Relaxed structures from a DFT study of the gas-phase reaction Si(OCH3)3(CH2CH2CH3) + Si(OH)2(OSiH3)2 → Si(OCH3)2(CH2CH2CH3)(OSi(OH)(OSiH3)2) + CH3OH; second reactant: a molecular model of a geminal silanol, surface modeled: silica

They can include metastable forms and fragments. Learned potentials proposed many of the starting structures.

A free molecule (5 C, 20 H, 6 O and 4 Si atoms, singlet), relaxed in ωB97X-D3(BJ):
35
pbc="F F F"
C -3.459 -2.661 -1.442
H -2.884 -3.038 -2.304
H -4.209 -1.951 -1.828
H -4 -3.513 -0.999
C -2.541 -1.989 -0.422
H -3.132 -1.651 0.445
H -1.823 -2.729 -0.027
C -1.768 -0.795 -1.003
H -2.476 -0.033 -1.377
H -1.167 -1.114 -1.872
Si -0.642 0.001 0.222
O 0.306 1.19 -0.429
C -0.22 2.36 -1.032
H -0.91 2.884 -0.35
H -0.756 2.119 -1.966
H 0.618 3.032 -1.273
O -1.583 0.583 1.422
C -1.084 1.088 2.65
H -0.722 2.122 2.531
H -0.257 0.469 3.036
H -1.902 1.082 3.386
O 0.482 -1.035 0.803
Si 2.082 -0.813 0.969
O 2.617 -2.093 1.819
H 3.551 -2.114 2.043
O 2.4 0.562 1.78
Si 2.645 2.141 1.407
H 3.044 2.314 -0.011
H 1.425 2.941 1.679
H 3.736 2.64 2.282
O 2.818 -0.733 -0.477
Si 2.508 -0.383 -2.048
H 1.166 -0.876 -2.444
H 2.602 1.074 -2.309
H 3.534 -1.081 -2.864

The products' complex (6 C, 24 H, 7 O and 4 Si atoms, singlet), relaxed in ωB97X-D3(BJ):
41
pbc="F F F"
C 1.341 2.348 -2.948
H 0.999 3.379 -2.758
H 0.456 1.758 -3.237
H 2.024 2.374 -3.811
C 2.027 1.761 -1.715
H 2.341 0.726 -1.93
H 2.953 2.323 -1.508
C 1.143 1.764 -0.458
H 1.698 1.359 0.405
H 0.878 2.8 -0.178
Si -0.434 0.805 -0.592
O 1.87 -1.718 0.23
C 2.82 -2.649 -0.266
H 2.328 -3.551 -0.672
H 3.456 -2.202 -1.049
H 3.46 -2.953 0.575
O -1.626 1.535 -1.438
C -2.396 2.604 -0.913
H -3.185 2.853 -1.638
H -2.866 2.324 0.044
H -1.774 3.503 -0.753
O -0.093 -0.602 -1.388
C -1.142 -1.489 -1.78
H -0.685 -2.397 -2.199
H -1.777 -1.015 -2.543
H -1.762 -1.77 -0.913
O -1.028 0.475 0.895
H 1.283 -1.418 -0.491
Si -0.606 -0.495 2.141
O 0.975 -0.396 2.494
H 1.545 -0.849 1.845
O -1.46 0.006 3.422
Si -2.463 1.285 3.652
H -3.666 1.168 2.786
H -2.88 1.288 5.075
H -1.769 2.561 3.335
O -1.025 -2.015 1.746
Si -0.372 -3.515 1.657
H 0.924 -3.596 2.373
H -0.183 -3.898 0.234
H -1.33 -4.469 2.272

The reactants' complex (6 C, 24 H, 7 O and 4 Si atoms, singlet), relaxed in ωB97X-D3(BJ):
41
pbc="F F F"
C -1.497 -2.484 0.188
H -2.151 -2.718 1.045
H -0.549 -2.087 0.583
H -1.268 -3.433 -0.321
C -2.172 -1.501 -0.768
H -1.486 -1.29 -1.604
H -3.057 -1.983 -1.217
C -2.604 -0.179 -0.108
H -3.19 0.429 -0.819
H -3.29 -0.377 0.735
Si -1.231 0.903 0.502
O -1.911 2.344 0.879
C -1.123 3.435 1.336
H -1.789 4.29 1.522
H -0.371 3.726 0.582
H -0.595 3.183 2.271
O -0.413 0.31 1.81
C -1.069 0.013 3.035
H -1.611 -0.944 2.965
H -0.309 -0.067 3.825
H -1.782 0.81 3.307
O 0.004 1.062 -0.559
C -0.18 1.404 -1.925
H -0.494 2.456 -2.026
H -0.934 0.757 -2.402
H 0.778 1.26 -2.443
O 1.891 -1.058 1.067
H 1.13 -0.519 1.351
Si 2.504 -0.866 -0.425
O 3.798 -1.864 -0.547
H 4.352 -1.958 0.232
O 2.939 0.676 -0.7
Si 2.773 2.137 0.016
H 2.047 3.074 -0.878
H 2.07 2.043 1.32
H 4.132 2.69 0.254
O 1.508 -1.34 -1.623
Si 1.342 -2.763 -2.423
H 1.341 -3.911 -1.481
H 0.038 -2.721 -3.135
H 2.429 -2.94 -3.418
